Relaxed structures: P63mc BeO(10-10) on P-4m2 Si3Ge(210) [diamond structure (310)]

4 cells of BeO(10-10) on 1 of Si3Ge(210), with [1-210] along [001]; the film is strained by +2.2% and −0.9% in the plane and −0.4% along its normal. The learned potential PET-MAD placed the film on the substrate, for up to three pairs of terminations. DFT then relaxed up to 6 Å on each side of the interface, with the rest of the substrate held and the rest of the film rigid, and the same atoms of each slab alone.

The interface (56 Be, 13 Ge, 6 H, 56 O and 39 Si atoms), relaxed in r2SCAN+rVV10:
170
Lattice="5.496 0 0 0 8.6493 0 0 0 53.76" pbc="T T F"
H 2.479 3.709 7.074
H 4.026 5.462 7.507
H 1.049 2.549 8.045
H 0.542 6.645 7.961
Si 2.993 4.6 8.144
H 4.925 0.759 8.156
H 3.539 8.232 8.846
Ge 0.106 1.829 8.998
Si 1.391 6.06 9.04
Si 4.093 3.449 9.873
Si 2.689 7.753 9.968
Si 1.395 0.883 10.76
Ge 0 5.164 10.752
Si 2.749 2.6 11.612
Si 4.098 6.901 11.635
Ge 5.485 0.002 12.481
Si 1.411 4.33 12.486
Si 4.085 1.734 13.347
Si 2.752 6.053 13.36
Ge 0 3.46 14.215
Si 1.401 7.784 14.215
Si 2.748 0.865 15.08
Si 4.095 5.19 15.08
Si 1.401 2.595 15.944
Ge 0 6.919 15.944
Si 4.095 0 16.809
Si 2.748 4.325 16.809
Ge 0 1.73 17.674
Si 1.401 6.054 17.674
Si 4.095 3.46 18.539
Si 2.748 7.784 18.539
Si 1.401 0.865 19.404
Ge 0 5.19 19.404
Si 2.748 2.595 20.269
Si 4.095 6.919 20.269
Ge 0 0 21.134
Si 1.401 4.325 21.134
Si 4.095 1.73 21.999
Si 2.748 6.054 21.999
Ge 0 3.46 22.864
Si 1.401 7.784 22.864
Si 2.748 0.865 23.729
Si 4.095 5.19 23.729
Si 1.401 2.595 24.594
Ge 0 6.919 24.594
Si 4.136 0.027 25.45
Si 2.724 4.326 25.425
Ge 5.493 1.781 26.362
Si 1.39 6.024 26.352
Si 4.01 3.515 27.183
Si 2.763 7.765 27.164
Si 1.478 0.865 28.007
Ge 5.492 5.126 28.146
Si 4.472 7.202 28.667
Si 2.689 2.648 28.957
Ge 0.292 0.031 29.917
Si 0.914 3.867 29.984
Si 4.622 2.161 30.244
O 4.193 1.983 31.995
Be 1.36 4.803 32.089
Be 1.362 0.421 32.208
O 1.395 1.969 32.206
O 1.386 6.334 32.217
O 4.142 6.319 32.176
Be 4.156 0.406 32.34
Be 4.141 4.835 32.391
Be 2.713 2.557 32.818
O 2.77 4.167 32.827
Be 0.027 6.83 32.827
Be 2.753 6.832 32.798
O 2.773 8.512 32.82
Be 0.098 2.556 32.89
O 5.492 4.168 32.901
O 0.001 8.504 32.918
Be 2.762 0.379 34.448
O 0.008 2.017 34.446
O 2.791 2.018 34.412
Be 2.75 4.72 34.443
Be 0.02 0.376 34.48
Be 0.026 4.721 34.466
O 0.014 6.342 34.475
O 2.768 6.344 34.459
Be 1.4 2.535 35.199
Be 4.139 2.547 35.203
O 1.396 4.172 35.194
O 4.132 4.183 35.195
Be 1.393 6.853 35.194
Be 4.136 6.853 35.2
O 1.398 8.513 35.193
O 4.132 8.51 35.196
Be 1.392 0.383 36.753
Be 4.14 0.383 36.753
O 1.392 2.019 36.762
O 4.14 2.019 36.762
Be 1.392 4.708 36.753
Be 4.14 4.708 36.753
O 1.392 6.344 36.762
O 4.14 6.344 36.762
Be 0.018 2.546 37.525
Be 2.766 2.546 37.525
O 0.018 4.182 37.516
O 2.766 4.182 37.516
Be 0.018 6.87 37.525
Be 2.766 6.87 37.525
O 0.018 8.507 37.516
O 2.766 8.507 37.516
Be 0.018 0.383 39.071
Be 2.766 0.383 39.071
O 0.018 2.019 39.081
O 2.766 2.019 39.081
Be 0.018 4.708 39.071
Be 2.766 4.708 39.071
O 0.018 6.344 39.081
O 2.766 6.344 39.081
Be 1.392 2.546 39.844
Be 4.14 2.546 39.844
O 1.392 4.182 39.835
O 4.14 4.182 39.835
Be 1.392 6.87 39.844
Be 4.14 6.87 39.844
O 1.392 8.507 39.835
O 4.14 8.507 39.835
Be 1.392 0.383 41.39
Be 4.14 0.383 41.39
O 1.392 2.019 41.399
O 4.14 2.019 41.399
Be 1.392 4.708 41.39
Be 4.14 4.708 41.39
O 1.392 6.344 41.399
O 4.14 6.344 41.399
Be 0.018 2.546 42.162
Be 2.766 2.546 42.162
O 0.018 4.182 42.153
O 2.766 4.182 42.153
Be 0.018 6.87 42.162
Be 2.766 6.87 42.162
O 0.018 8.507 42.153
O 2.766 8.507 42.153
Be 0.017 0.371 43.716
Be 2.765 0.371 43.716
O 0.018 2.018 43.72
O 2.766 2.018 43.72
Be 0.017 4.696 43.716
Be 2.765 4.696 43.716
O 0.018 6.343 43.72
O 2.766 6.343 43.72
Be 1.392 2.557 44.432
Be 4.14 2.557 44.432
Be 1.392 6.881 44.432
Be 4.14 6.881 44.432
O 1.391 4.18 44.452
O 4.139 4.18 44.452
O 1.391 8.504 44.452
O 4.139 8.504 44.452
Be 1.392 0.365 46.112
Be 4.14 0.365 46.112
O 1.391 2.018 46.057
O 4.139 2.018 46.057
Be 1.392 4.689 46.112
Be 4.14 4.689 46.112
O 1.391 6.343 46.057
O 4.139 6.343 46.057
Be 0.017 2.675 46.516
Be 2.765 2.675 46.516
Be 0.017 6.999 46.516
Be 2.765 6.999 46.516
O 0.018 4.159 46.731
O 2.766 4.159 46.731
O 0.018 8.484 46.731
O 2.766 8.484 46.731

The strained slab of P63mc BeO(10-10) alone (56 Be and 56 O atoms), relaxed in r2SCAN+rVV10:
112
Lattice="5.496 0 0 0 8.6493 0 0 0 28" pbc="T T F"
O 1.353 1.991 6.715
O 4.101 1.991 6.715
O 1.353 6.316 6.715
O 4.101 6.316 6.715
Be 1.353 0.508 6.923
Be 4.101 0.508 6.923
Be 1.353 4.833 6.923
Be 4.101 4.833 6.923
Be 2.727 2.522 7.327
Be 5.475 2.522 7.327
Be 2.727 6.847 7.327
Be 5.475 6.847 7.327
O 2.727 4.178 7.389
O 5.475 4.177 7.389
O 2.727 8.502 7.389
O 5.475 8.502 7.389
Be 2.728 0.387 9.017
Be 5.476 0.387 9.017
O 2.728 2.011 8.999
O 5.476 2.011 8.999
Be 2.728 4.711 9.017
Be 5.476 4.711 9.017
O 2.728 6.335 8.999
O 5.476 6.336 8.999
Be 1.354 2.524 9.735
Be 4.102 2.524 9.735
O 1.353 4.176 9.734
O 4.102 4.176 9.734
Be 1.354 6.849 9.735
Be 4.102 6.849 9.735
O 1.353 8.501 9.734
O 4.102 8.501 9.734
Be 1.354 0.378 11.296
Be 4.102 0.378 11.296
O 1.354 2.014 11.305
O 4.102 2.014 11.305
Be 1.354 4.703 11.296
Be 4.102 4.703 11.296
O 1.354 6.339 11.305
O 4.102 6.339 11.305
Be 2.728 2.541 12.068
Be 5.476 2.541 12.068
O 2.728 4.177 12.059
O 5.476 4.177 12.059
Be 2.728 6.865 12.068
Be 5.476 6.865 12.068
O 2.728 8.502 12.059
O 5.476 8.502 12.059
Be 2.728 0.378 13.614
Be 5.476 0.378 13.614
O 2.728 2.014 13.623
O 5.476 2.014 13.623
Be 2.728 4.703 13.614
Be 5.476 4.703 13.614
O 2.728 6.339 13.623
O 5.476 6.339 13.623
Be 1.354 2.541 14.386
Be 4.102 2.541 14.386
O 1.354 4.177 14.377
O 4.102 4.177 14.377
Be 1.354 6.865 14.386
Be 4.102 6.865 14.386
O 1.354 8.502 14.377
O 4.102 8.502 14.377
Be 1.354 0.378 15.933
Be 4.102 0.378 15.933
O 1.354 2.014 15.942
O 4.102 2.014 15.942
Be 1.354 4.703 15.933
Be 4.102 4.703 15.933
O 1.354 6.339 15.942
O 4.102 6.339 15.942
Be 2.728 2.541 16.705
Be 5.476 2.541 16.705
O 2.728 4.177 16.696
O 5.476 4.177 16.696
Be 2.728 6.865 16.705
Be 5.476 6.865 16.705
O 2.728 8.502 16.696
O 5.476 8.502 16.696
Be 2.727 0.366 18.259
Be 5.475 0.366 18.259
O 2.728 2.013 18.263
O 5.476 2.013 18.263
Be 2.727 4.691 18.259
Be 5.475 4.691 18.259
O 2.728 6.338 18.263
O 5.476 6.338 18.263
Be 1.354 2.552 18.975
Be 4.102 2.552 18.975
O 1.353 4.175 18.995
O 4.101 4.175 18.995
Be 1.354 6.876 18.975
Be 4.102 6.876 18.975
O 1.353 8.499 18.995
O 4.101 8.499 18.995
O 1.353 2.013 20.6
O 4.101 2.013 20.6
O 1.353 6.338 20.6
O 4.101 6.338 20.6
Be 1.353 0.36 20.655
Be 4.101 0.36 20.655
Be 1.353 4.684 20.655
Be 4.101 4.684 20.655
Be 2.727 2.67 21.059
Be 5.475 2.67 21.059
Be 2.727 6.994 21.059
Be 5.475 6.994 21.059
O 2.727 4.154 21.273
O 5.475 4.154 21.273
O 2.727 8.479 21.273
O 5.475 8.479 21.273
